Relaxed structures: Cmcm Nb2B3(010) on Fddd Sc2Se3(001)

8 cells of Nb2B3(010) on 2 of Sc2Se3(001), with [100] along [110]; the film is strained by +4.9% and −3.7% in the plane and +0.0% along its normal. The learned potential PET-MAD placed the film on the substrate, for up to three pairs of terminations. DFT then relaxed up to 6 Å on each side of the interface, with the rest of the substrate held and the rest of the film rigid, and the same atoms of each slab alone.

The interface (96 B, 64 Nb, 32 Sc and 48 Se atoms), relaxed in r2SCAN+rVV10:
240
Lattice="6.6451 0 0 -2.251 12.5427 0 0 0 56" pbc="T T F"
Se 2.344 1.654 7.563
Se -0.151 4.615 7.56
Se 4.541 7.925 7.563
Se 2.046 10.886 7.56
Sc 4.418 3.141 7.934
Sc -0.03 9.412 7.934
Sc 3.322 0.005 9.429
Sc 1.096 3.138 9.419
Sc -1.126 6.277 9.429
Sc 3.293 9.409 9.419
Se 5.552 1.521 9.568
Se 3.286 4.755 9.571
Se 1.104 7.792 9.568
Se -1.162 11.027 9.571
Se 2.226 1.606 11.378
Se -0.026 4.666 11.378
Se 4.423 7.877 11.378
Se 2.171 10.938 11.378
Sc 4.42 3.136 11.471
Sc -0.028 9.408 11.471
Sc 1.099 3.136 13.327
Sc 3.295 9.407 13.327
Se 5.53 1.603 13.35
Se 3.312 4.668 13.35
Se 1.082 7.875 13.35
Se -1.136 10.939 13.35
Sc 0 0 15.21
Se 2.2 1.583 15.237
Se -0.002 4.688 15.237
Sc 2.197 6.271 15.21
Se 4.396 7.855 15.237
Se 2.195 10.959 15.237
Sc 4.421 3.136 15.264
Sc -0.027 9.407 15.264
Se 5.566 1.554 17.124
Sc 1.099 3.136 17.147
Se 3.276 4.718 17.124
Se 1.118 7.825 17.124
Sc 3.295 9.407 17.147
Se -1.172 10.989 17.124
Sc 0 0 19.078
Se 2.178 1.582 19.101
Se 0.019 4.689 19.101
Sc 2.197 6.271 19.078
Se 4.375 7.853 19.101
Se 2.216 10.961 19.101
Sc 3.322 0 20.961
Se 5.544 1.552 20.988
Sc 1.099 3.136 21.015
Se 3.298 4.719 20.988
Sc -1.125 6.271 20.961
Se 1.096 7.824 20.988
Sc 3.295 9.407 21.015
Se -1.15 10.99 20.988
Sc 0 0 22.898
Se 2.213 1.532 22.874
Se -0.016 4.739 22.874
Sc 2.197 6.271 22.898
Se 4.41 7.804 22.874
Se 2.181 11.01 22.874
Sc 3.322 0 24.752
Se 3.328 4.724 24.81
Sc -1.126 6.272 24.834
Se 1.064 7.82 24.81
Se 5.542 1.537 24.867
Se -1.149 11.006 24.868
Se 2.17 1.609 26.636
Se 2.222 10.934 26.636
Sc 6.644 0.001 26.745
Sc 4.433 3.188 26.66
Sc 2.195 6.272 26.667
Sc -0.041 9.356 26.661
Se -0.045 4.708 26.806
Se 4.435 7.838 26.802
Sc 3.321 0 28.302
Se 3.23 4.687 28.507
Se 1.162 7.857 28.509
Se 5.368 1.6 28.714
Sc 5.515 6.275 28.745
Se -0.98 10.947 28.715
Nb 0.116 1.583 30.98
Nb 3.554 1.591 30.958
Nb 0.462 4.681 31.001
Nb 3.737 4.717 30.998
Nb 0.64 7.836 30.997
Nb 3.915 7.871 31
Nb 0.825 10.961 30.958
Nb 4.262 10.97 30.98
B 5.511 6.276 31.591
B 1.654 0.026 31.744
B 1.961 3.103 31.719
B 5.293 3.169 31.746
B 2.189 6.276 31.735
B -0.915 9.384 31.746
B 2.417 9.449 31.719
B 2.724 12.527 31.744
B 1.817 1.57 32.62
B 5.14 1.582 32.625
B 2.079 4.702 32.632
B 5.421 4.737 32.604
B -1.043 7.816 32.603
B 2.299 7.851 32.631
B -0.762 10.97 32.625
B 2.561 10.983 32.62
Nb 3.314 0.005 33.549
Nb 6.637 0.005 33.562
Nb 3.594 3.14 33.566
Nb 0.293 3.151 33.562
Nb 0.517 6.269 33.554
Nb 3.861 6.284 33.554
Nb 0.784 9.413 33.566
Nb 4.084 9.402 33.561
B 1.796 1.573 34.458
B 5.118 1.576 34.455
B 2.062 4.71 34.457
B 5.389 4.715 34.451
B -1.011 7.838 34.451
B 2.316 7.843 34.457
B -0.74 10.977 34.455
B 2.582 10.98 34.458
B 1.653 0.004 35.342
B 4.975 0.006 35.342
B 1.929 3.143 35.345
B 5.252 3.146 35.338
B 2.189 6.276 35.336
B 5.511 6.276 35.344
B -0.875 9.407 35.338
B 2.449 9.41 35.345
Nb 0.126 1.573 36.236
Nb 3.449 1.573 36.236
Nb 0.394 4.709 36.236
Nb 3.717 4.709 36.236
Nb 0.662 7.845 36.236
Nb 3.984 7.845 36.236
Nb 0.93 10.98 36.236
Nb 4.252 10.98 36.236
B 1.653 0.005 37.147
B 4.975 0.005 37.147
B 1.921 3.14 37.147
B 5.243 3.14 37.147
B 2.188 6.276 37.147
B 5.511 6.276 37.147
B -0.866 9.412 37.147
B 2.456 9.412 37.147
B 1.785 1.572 38.106
B 5.108 1.572 38.106
B 2.053 4.708 38.106
B 5.376 4.708 38.106
B -1.002 7.844 38.106
B 2.321 7.844 38.106
B -0.734 10.979 38.106
B 2.589 10.979 38.106
Nb 3.313 0.004 38.841
Nb 6.636 0.004 38.841
Nb 0.258 3.14 38.841
Nb 3.581 3.14 38.841
Nb 0.526 6.276 38.841
Nb 3.849 6.276 38.841
Nb 0.794 9.411 38.841
Nb 4.117 9.411 38.841
Nb 1.784 1.573 40.682
Nb 5.107 1.573 40.682
Nb 2.052 4.708 40.682
Nb 5.375 4.708 40.682
Nb -1.002 7.844 40.682
Nb 2.32 7.844 40.682
Nb -0.734 10.979 40.682
Nb 2.588 10.979 40.682
B 3.312 0.004 41.416
B 6.634 0.004 41.416
B 0.257 3.14 41.416
B 3.58 3.14 41.416
B 0.525 6.275 41.416
B 3.848 6.275 41.416
B 0.793 9.411 41.416
B 4.115 9.411 41.416
B 0.126 1.573 42.375
B 3.448 1.573 42.375
B 0.393 4.709 42.375
B 3.716 4.709 42.375
B 0.661 7.845 42.375
B 3.984 7.845 42.375
B 0.929 10.98 42.375
B 4.252 10.98 42.375
Nb 1.653 0.005 43.285
Nb 4.976 0.005 43.285
Nb 1.921 3.141 43.285
Nb 5.244 3.141 43.285
Nb 2.189 6.277 43.285
Nb 5.511 6.277 43.285
Nb -0.866 9.412 43.285
Nb 2.457 9.412 43.285
B 0.125 1.571 44.162
B 3.447 1.571 44.162
B 0.393 4.707 44.162
B 3.715 4.707 44.162
B 0.661 7.843 44.162
B 3.983 7.843 44.162
B 0.929 10.978 44.162
B 4.251 10.978 44.162
B 3.315 0.005 45.053
B 6.637 0.005 45.053
B 0.26 3.14 45.053
B 3.583 3.14 45.053
B 0.528 6.276 45.053
B 3.85 6.276 45.053
B 0.796 9.412 45.053
B 4.118 9.412 45.053
Nb 1.786 1.57 45.94
Nb 5.108 1.57 45.94
Nb 2.054 4.706 45.94
Nb 5.376 4.706 45.94
Nb -1.001 7.842 45.94
Nb 2.322 7.842 45.94
Nb -0.733 10.977 45.94
Nb 2.59 10.977 45.94
B 3.315 0.004 46.854
B 6.638 0.004 46.854
B 0.261 3.14 46.854
B 3.583 3.14 46.854
B 0.529 6.276 46.854
B 3.851 6.276 46.854
B 0.796 9.411 46.854
B 4.119 9.411 46.854
B 0.124 1.57 47.782
B 3.447 1.57 47.782
B 0.392 4.705 47.782
B 3.714 4.705 47.782
B 0.66 7.841 47.782
B 3.982 7.841 47.782
B 0.928 10.976 47.782
B 4.25 10.976 47.782
Nb 1.653 0.003 48.49
Nb 4.976 0.003 48.49
Nb 1.921 3.138 48.49
Nb 5.244 3.138 48.49
Nb 2.189 6.274 48.49
Nb 5.512 6.274 48.49
Nb -0.866 9.41 48.49
Nb 2.457 9.41 48.49

The strained slab of Cmcm Nb2B3(010) alone (96 B and 64 Nb atoms), relaxed in r2SCAN+rVV10:
160
Lattice="6.6451 0 0 -2.251 12.5427 0 0 0 30.72" pbc="T T F"
Nb 0.122 1.575 6.611
Nb 3.445 1.576 6.611
Nb 0.391 4.712 6.611
Nb 3.713 4.711 6.611
Nb 0.659 7.848 6.611
Nb 3.98 7.847 6.611
Nb 0.925 10.982 6.611
Nb 4.249 10.983 6.611
B 1.65 0.008 7.299
B 4.972 0.008 7.299
B 1.918 3.144 7.299
B 5.24 3.144 7.299
B 2.186 6.279 7.299
B 5.508 6.279 7.299
B -0.869 9.415 7.299
B 2.454 9.415 7.299
B 1.784 1.576 8.207
B 5.106 1.576 8.208
B 2.052 4.712 8.208
B 5.374 4.712 8.207
B -1.003 7.847 8.207
B 2.319 7.847 8.208
B -0.735 10.983 8.208
B 2.587 10.983 8.207
Nb 3.311 0.008 9.159
Nb 6.634 0.008 9.159
Nb 0.257 3.144 9.159
Nb 3.579 3.144 9.159
Nb 0.524 6.28 9.159
Nb 3.847 6.28 9.159
Nb 0.793 9.415 9.159
Nb 4.115 9.415 9.159
B 1.784 1.576 10.053
B 5.106 1.576 10.053
B 2.052 4.712 10.053
B 5.374 4.712 10.053
B -1.003 7.847 10.053
B 2.32 7.847 10.053
B -0.735 10.983 10.053
B 2.588 10.983 10.053
B 1.65 0.008 10.939
B 4.972 0.008 10.939
B 1.918 3.144 10.939
B 5.24 3.144 10.939
B 2.186 6.279 10.939
B 5.508 6.279 10.939
B -0.869 9.415 10.939
B 2.454 9.415 10.939
Nb 0.123 1.576 11.836
Nb 3.445 1.576 11.836
Nb 0.391 4.712 11.836
Nb 3.713 4.712 11.836
Nb 0.659 7.848 11.836
Nb 3.981 7.848 11.836
Nb 0.926 10.983 11.836
Nb 4.249 10.983 11.836
B 1.649 0.008 12.747
B 4.972 0.008 12.747
B 1.917 3.143 12.747
B 5.24 3.143 12.747
B 2.185 6.279 12.747
B 5.508 6.279 12.747
B -0.869 9.415 12.747
B 2.453 9.415 12.747
B 1.782 1.575 13.706
B 5.104 1.575 13.706
B 2.05 4.711 13.706
B 5.372 4.711 13.706
B -1.005 7.847 13.706
B 2.318 7.847 13.706
B -0.737 10.982 13.706
B 2.586 10.982 13.706
Nb 3.31 0.007 14.441
Nb 6.632 0.007 14.441
Nb 0.255 3.143 14.441
Nb 3.578 3.143 14.441
Nb 0.523 6.279 14.441
Nb 3.845 6.279 14.441
Nb 0.791 9.414 14.441
Nb 4.113 9.414 14.441
Nb 1.781 1.576 16.282
Nb 5.104 1.576 16.282
Nb 2.049 4.711 16.282
Nb 5.372 4.711 16.282
Nb -1.006 7.847 16.282
Nb 2.317 7.847 16.282
Nb -0.738 10.982 16.282
Nb 2.585 10.982 16.282
B 3.308 0.007 17.016
B 6.631 0.007 17.016
B 0.254 3.143 17.016
B 3.576 3.143 17.016
B 0.522 6.278 17.016
B 3.844 6.278 17.016
B 0.79 9.414 17.016
B 4.112 9.414 17.016
B 0.122 1.576 17.974
B 3.445 1.576 17.974
B 0.39 4.712 17.974
B 3.713 4.712 17.974
B 0.658 7.848 17.974
B 3.981 7.848 17.974
B 0.926 10.983 17.974
B 4.248 10.983 17.974
Nb 1.65 0.008 18.885
Nb 4.973 0.008 18.885
Nb 1.918 3.144 18.885
Nb 5.24 3.144 18.885
Nb 2.186 6.28 18.885
Nb 5.508 6.28 18.885
Nb -0.869 9.415 18.885
Nb 2.454 9.415 18.885
B 0.122 1.574 19.762
B 3.444 1.574 19.762
B 0.389 4.71 19.762
B 3.712 4.71 19.762
B 0.657 7.846 19.762
B 3.98 7.846 19.762
B 0.925 10.981 19.762
B 4.248 10.981 19.762
B 3.311 0.008 20.653
B 6.634 0.008 20.653
B 0.257 3.143 20.653
B 3.579 3.143 20.653
B 0.525 6.279 20.653
B 3.847 6.279 20.653
B 0.792 9.415 20.653
B 4.115 9.415 20.653
Nb 1.783 1.573 21.54
Nb 5.105 1.573 21.54
Nb 2.05 4.709 21.54
Nb 5.373 4.709 21.54
Nb -1.004 7.845 21.54
Nb 2.318 7.845 21.54
Nb -0.736 10.98 21.54
Nb 2.586 10.98 21.54
B 3.312 0.007 22.453
B 6.635 0.007 22.453
B 0.257 3.143 22.453
B 3.58 3.143 22.453
B 0.525 6.279 22.453
B 3.848 6.279 22.453
B 0.793 9.414 22.453
B 4.116 9.414 22.453
B 0.121 1.573 23.381
B 3.443 1.573 23.381
B 0.389 4.708 23.381
B 3.711 4.708 23.381
B 0.656 7.844 23.381
B 3.979 7.844 23.381
B 0.924 10.979 23.381
B 4.247 10.979 23.381
Nb 1.65 0.006 24.09
Nb 4.972 0.006 24.09
Nb 1.918 3.141 24.09
Nb 5.24 3.141 24.09
Nb 2.186 6.277 24.09
Nb 5.508 6.277 24.09
Nb -0.869 9.413 24.09
Nb 2.454 9.413 24.09
